Relaxed structures: In0.5Ga0.5As/In0.3125Al0.25Ga0.4375As on InP(001)

Each layer is strained to the substrate's lattice, and an alloy is one quasirandom cell.

A superlattice of the two layers (Al5As48Ga22In21), relaxed in r2SCAN:
96
Lattice="8.3226 0 0 0 8.3226 0 0 0 34.6348" pbc="T T T"
Ga 4.201 4.201 0.691
Ga 8.281 4.212 0.697
Ga 4.211 8.282 0.73
In 8.287 8.289 0.809
As 2.083 4.199 1.988
As 6.236 4.249 2.117
As 2.214 8.305 2.14
As 6.116 8.231 2.268
In 2.133 2.138 3.61
Ga 6.193 6.193 3.632
In 6.201 2.125 3.669
In 2.121 6.201 3.662
As 8.206 6.239 5.03
As 0.021 2.077 5.141
As 4.274 6.132 5.163
As 4.151 2.194 5.275
Ga 4.2 4.2 6.667
In 8.287 4.195 6.651
In 4.196 8.291 6.668
In 8.279 8.282 6.66
As 2.186 4.269 8.057
As 6.136 4.164 8.17
As 2.076 8.213 8.184
As 6.238 0.008 8.297
In 2.119 2.122 9.568
Ga 6.197 2.128 9.59
Ga 2.122 6.196 9.562
Ga 6.205 6.204 9.576
As 0.004 6.117 10.857
As 8.217 2.211 10.961
As 4.161 6.232 10.991
As 4.263 2.087 11.096
In 8.294 8.293 12.309
Ga 4.188 4.193 12.416
Ga 8.286 4.201 12.389
Ga 4.198 8.288 12.395
As 2.154 0.015 13.732
As 2.07 4.151 13.713
As 6.243 4.272 13.818
As 6.179 8.213 13.836
In 2.076 2.078 15.322
In 6.242 2.075 15.274
In 2.074 6.249 15.271
Ga 6.24 6.251 15.297
As 4.25 6.313 16.724
As 8.227 6.246 16.763
As 4.185 1.991 16.855
As 8.292 2.071 16.891
In 4.202 4.196 18.25
Al 8.28 4.196 18.163
Ga 4.203 8.272 18.203
Ga 8.284 8.278 18.197
As 2.08 8.289 19.502
As 1.949 4.183 19.553
As 6.247 8.22 19.638
As 6.377 4.26 19.692
In 2.033 2.069 21.069
In 6.282 2.072 21.122
In 2.042 6.244 21.125
Ga 6.29 6.242 21.134
As 4.257 6.141 22.533
As 4.143 2.185 22.6
As 0.011 2.071 22.726
As 8.235 6.251 22.659
Al 4.174 4.178 24.016
Al 8.312 4.173 24.035
In 4.168 8.307 24.008
Ga 8.308 8.308 24.03
As 2.082 4.174 25.39
As 6.242 4.16 25.405
As 1.973 8.315 25.449
As 6.342 0.002 25.462
Al 2.044 2.082 26.781
Ga 6.28 2.08 26.784
Ga 2.042 6.244 26.778
Ga 6.28 6.243 26.78
As 4.171 1.979 28.069
As 4.16 6.333 28.056
As 8.312 2.102 28.206
As 0.001 6.221 28.192
In 4.178 4.166 29.509
Ga 4.178 8.305 29.516
Ga 8.312 8.31 29.542
Al 8.307 4.172 29.584
As 2.09 0.011 30.863
As 2.006 4.144 30.939
As 6.239 8.232 30.932
As 6.313 4.253 31.007
In 6.242 2.067 32.442
In 2.087 6.255 32.442
Ga 6.242 6.252 32.432
In 2.089 2.063 32.496
As 8.225 6.193 33.881
As 4.263 6.255 33.918
As 8.3 2.15 34.019
As 4.193 2.067 34.055
